Relaxed structures: I4/mmm In(101) on Pnma HfSi(001)

8 cells of In(101) on 3 of HfSi(001), with [11-1] along [100]; the film is strained by +3.1% and −1.7% in the plane and −0.9% along its normal. The learned potential PET-MAD placed the film on the substrate, for up to three pairs of terminations. DFT then relaxed up to 6 Å on each side of the interface, with the rest of the substrate held and the rest of the film rigid, and the same atoms of each slab alone.

The interface (Hf30In40Si30), relaxed in r2SCAN+rVV10:
100
Lattice="0 6.8534 0 -11.2826 0 0 0 0 38.4" pbc="T T F"
Si -8.462 0.242 6.979
Si -4.702 0.242 6.979
Si -0.941 0.242 6.979
Hf -10.345 2.042 7.086
Hf -6.584 2.042 7.086
Hf -2.823 2.042 7.086
Si -8.462 3.749 8.008
Si -4.701 3.749 8.008
Si -0.941 3.749 8.008
Hf -10.344 5.686 8.225
Hf -6.583 5.686 8.225
Hf -2.822 5.686 8.225
Hf -8.463 1.23 9.565
Hf -4.702 1.23 9.565
Hf -0.941 1.23 9.565
Si -10.343 3.162 9.586
Si -6.582 3.162 9.586
Si -2.821 3.162 9.586
Hf -8.462 4.644 10.815
Hf -4.701 4.644 10.815
Hf -0.94 4.644 10.815
Si -10.343 6.571 10.778
Si -6.582 6.571 10.778
Si -2.821 6.571 10.778
Hf -10.342 2.225 12.137
Hf -6.582 2.225 12.137
Hf -2.821 2.225 12.137
Si -8.462 0.294 12.209
Si -4.701 0.294 12.209
Si -0.94 0.294 12.209
Si -8.462 3.721 13.366
Si -4.701 3.721 13.366
Si -0.94 3.721 13.366
Hf -10.342 5.652 13.438
Hf -6.582 5.652 13.438
Hf -2.821 5.652 13.438
Hf -8.467 1.193 14.744
Hf -4.695 1.19 14.746
Hf -0.953 1.188 14.756
Si -10.354 3.128 14.83
Si -6.577 3.128 14.836
Si -2.824 3.14 14.824
Hf -8.468 4.636 16.022
Hf -4.704 4.653 16.044
Si -10.37 6.559 15.966
Si -6.567 6.566 15.968
Si -2.821 6.565 16.008
Hf -0.95 4.634 16.055
Si -8.472 0.279 17.346
Hf -2.841 2.269 17.343
Hf -10.35 2.268 17.371
Hf -6.56 2.269 17.398
Si -4.702 0.323 17.471
Si -0.936 0.331 17.495
Si -8.472 3.709 18.559
Si -1.004 3.706 18.63
Si -4.651 3.751 18.618
Hf -10.342 5.593 18.617
Hf -6.612 5.615 18.601
Hf -2.815 5.727 18.747
In -8.399 1.147 19.902
In -2.234 1.612 20.31
In -5.095 0.391 20.598
In -10.682 2.856 20.752
In -6.273 3.237 20.771
In -8.54 5.268 21.065
In -0.572 6.082 21.172
In -3.339 4.336 21.372
In -8.054 2.554 23.343
In -10.712 0.825 23.505
In -2.251 2.366 23.497
In -5.193 0.903 23.578
In -10.843 4.171 23.588
In -5.319 4.269 23.694
In -7.929 6.12 23.734
In -2.444 6.024 23.756
In -7.146 0.761 26.26
In -1.504 0.761 26.26
In -9.966 2.475 26.26
In -4.325 2.475 26.26
In -7.146 4.188 26.26
In -1.504 4.188 26.26
In -9.966 5.901 26.26
In -4.325 5.901 26.26
In -9.039 0.749 28.863
In -3.398 0.749 28.863
In -6.219 2.462 28.863
In -0.577 2.462 28.863
In -9.039 4.176 28.863
In -3.398 4.176 28.863
In -6.219 5.889 28.863
In -0.577 5.889 28.863
In -10.944 0.728 31.555
In -5.303 0.728 31.555
In -8.123 2.442 31.555
In -2.482 2.442 31.555
In -10.944 4.155 31.555
In -5.303 4.155 31.555
In -8.123 5.868 31.555
In -2.482 5.868 31.555

The strained slab of I4/mmm In(101) alone (In40), relaxed in r2SCAN+rVV10:
40
Lattice="0 6.8534 0 -11.2826 0 0 0 0 24" pbc="T T F"
In -9.006 0.991 6.555
In -3.364 0.995 6.552
In -6.187 2.707 6.552
In -0.542 2.705 6.553
In -9.005 4.42 6.554
In -3.364 4.42 6.551
In -6.182 6.134 6.554
In -0.545 6.132 6.554
In -10.996 0.974 9.292
In -5.355 0.978 9.29
In -8.177 2.689 9.291
In -2.532 2.69 9.29
In -10.996 4.403 9.291
In -5.354 4.4 9.29
In -8.173 6.114 9.292
In -2.537 6.117 9.29
In -7.186 0.967 11.988
In -1.544 0.967 11.988
In -10.006 2.68 11.988
In -4.365 2.68 11.988
In -7.186 4.394 11.988
In -1.544 4.394 11.988
In -10.006 6.107 11.988
In -4.365 6.107 11.988
In -9.079 0.955 14.591
In -3.438 0.955 14.591
In -6.259 2.668 14.591
In -0.617 2.668 14.591
In -9.079 4.381 14.591
In -3.438 4.381 14.591
In -6.259 6.095 14.591
In -0.617 6.095 14.591
In -10.984 0.934 17.283
In -5.343 0.934 17.283
In -8.163 2.647 17.283
In -2.522 2.647 17.283
In -10.984 4.361 17.283
In -5.343 4.361 17.283
In -8.163 6.074 17.283
In -2.522 6.074 17.283
